Relaxed crystal structures

Li2TiV3O8 (R-3m), relaxed in r2SCAN:
{"group": "R-3m", "cell": {"a": 5.798, "c": 14.541}, "sites": [["Li", "6c", 0, 0, 0.3736], ["Ti", "3a", 0, 0, 0], ["V", "9d", 0.5, 0, 0.5], ["O", "6c", 0, 0, 0.2382], ["O", "18h", 0.1518, 0.8482, 0.0857]]}

Li2PtO3 (C2/m), no spin, relaxed in r2SCAN:
{"group": "C2/m", "cell": {"a": 5.194, "b": 8.986, "c": 5.071, "beta": 109.99}, "sites": [["Li", "2a", 0, 0, 0], ["Pt", "4g", 0, 0.3333, 0], ["Li", "2d", 0, 0.5, 0.5], ["Li", "4h", 0, 0.1627, 0.5], ["O", "4i", 0.7319, 0, 0.2357], ["O", "8j", 0.251, 0.1734, 0.2332]]}

LiCrTc2O6 (R3), relaxed in r2SCAN:
{"group": "R3", "cell": {"a": 5.028, "c": 14.078}, "sites": [["Li", "3a", 0, 0, 0.133], ["Tc", "3a", 0, 0, 0.3448], ["Cr", "3a", 0, 0, 0.6572], ["Tc", "3a", 0, 0, 0.8509], ["O", "9b", 0.3251, 0.0079, 0.2585], ["O", "9b", 0.7106, 0.0186, 0.7526]]}

LiCrTc2O6 (R3), relaxed in r2SCAN:
{"group": "R3", "cell": {"a": 5.047, "c": 13.85}, "sites": [["Li", "3a", 0, 0, 0.133], ["Cr", "3a", 0, 0, 0.3408], ["Tc", "3a", 0, 0, 0.6558], ["Tc", "3a", 0, 0, 0.8441], ["O", "9b", 0.324, 0.0092, 0.253], ["O", "9b", 0.698, 0.0175, 0.7483]]}

Li3Cr2Os3O12 (R3), relaxed in r2SCAN:
{"group": "R3", "cell": {"a": 5.015, "c": 26.933}, "sites": [["Li", "3a", 0, 0, 0.0676], ["Li", "3a", 0, 0, 0.3148], ["Li", "3a", 0, 0, 0.5588], ["Cr", "3a", 0, 0, 0.1695], ["Cr", "3a", 0, 0, 0.8244], ["Os", "3a", 0, 0, 0.4195], ["Os", "3a", 0, 0, 0.671], ["Os", "3a", 0, 0, 0.9227], ["O", "9b", 0.6709, 0.985, 0.1258], ["O", "9b", 0.2981, 0.9705, 0.3766], ["O", "9b", 0.6729, 0.9682, 0.6276], ["O", "9b", 0.2832, 0.971, 0.8735]]}

Li2MnOsO6 (R3), relaxed in r2SCAN:
{"group": "R3", "cell": {"a": 4.947, "c": 13.088}, "sites": [["Li", "3a", 0, 0, 0.285], ["Li", "3a", 0, 0, 0.7869], ["Os", "3a", 0, 0, -0.0019], ["Mn", "3a", 0, 0, 0.4994], ["O", "9b", 0.0472, 0.3375, 0.0775], ["O", "9b", 0.6592, 0.9571, 0.5755]]}

Li2CoMn3O8 (R3m), relaxed in r2SCAN:
{"group": "R3m", "cell": {"a": 5.72, "c": 14.158}, "sites": [["Li", "3a", 0, 0, 0], ["Li", "3a", 0, 0, 0.3813], ["Co", "3a", 0, 0, 0.6173], ["Mn", "9b", 0.5021, 0.4979, 0.4979], ["O", "3a", 0, 0, 0.237], ["O", "3a", 0, 0, 0.7579], ["O", "9b", 0.153, 0.847, 0.0949], ["O", "9b", 0.8472, 0.1528, 0.9049]]}

LiCr2RuO6 (R3), relaxed in r2SCAN:
{"group": "R3", "cell": {"a": 4.984, "c": 13.554}, "sites": [["Li", "3a", 0, 0, 0.138], ["Cr", "3a", 0, 0, 0.3562], ["Cr", "3a", 0, 0, 0.6635], ["Ru", "3a", 0, 0, 0.8618], ["O", "9b", 0.3269, 0.0116, 0.2692], ["O", "9b", 0.7131, 0.0213, 0.761]]}
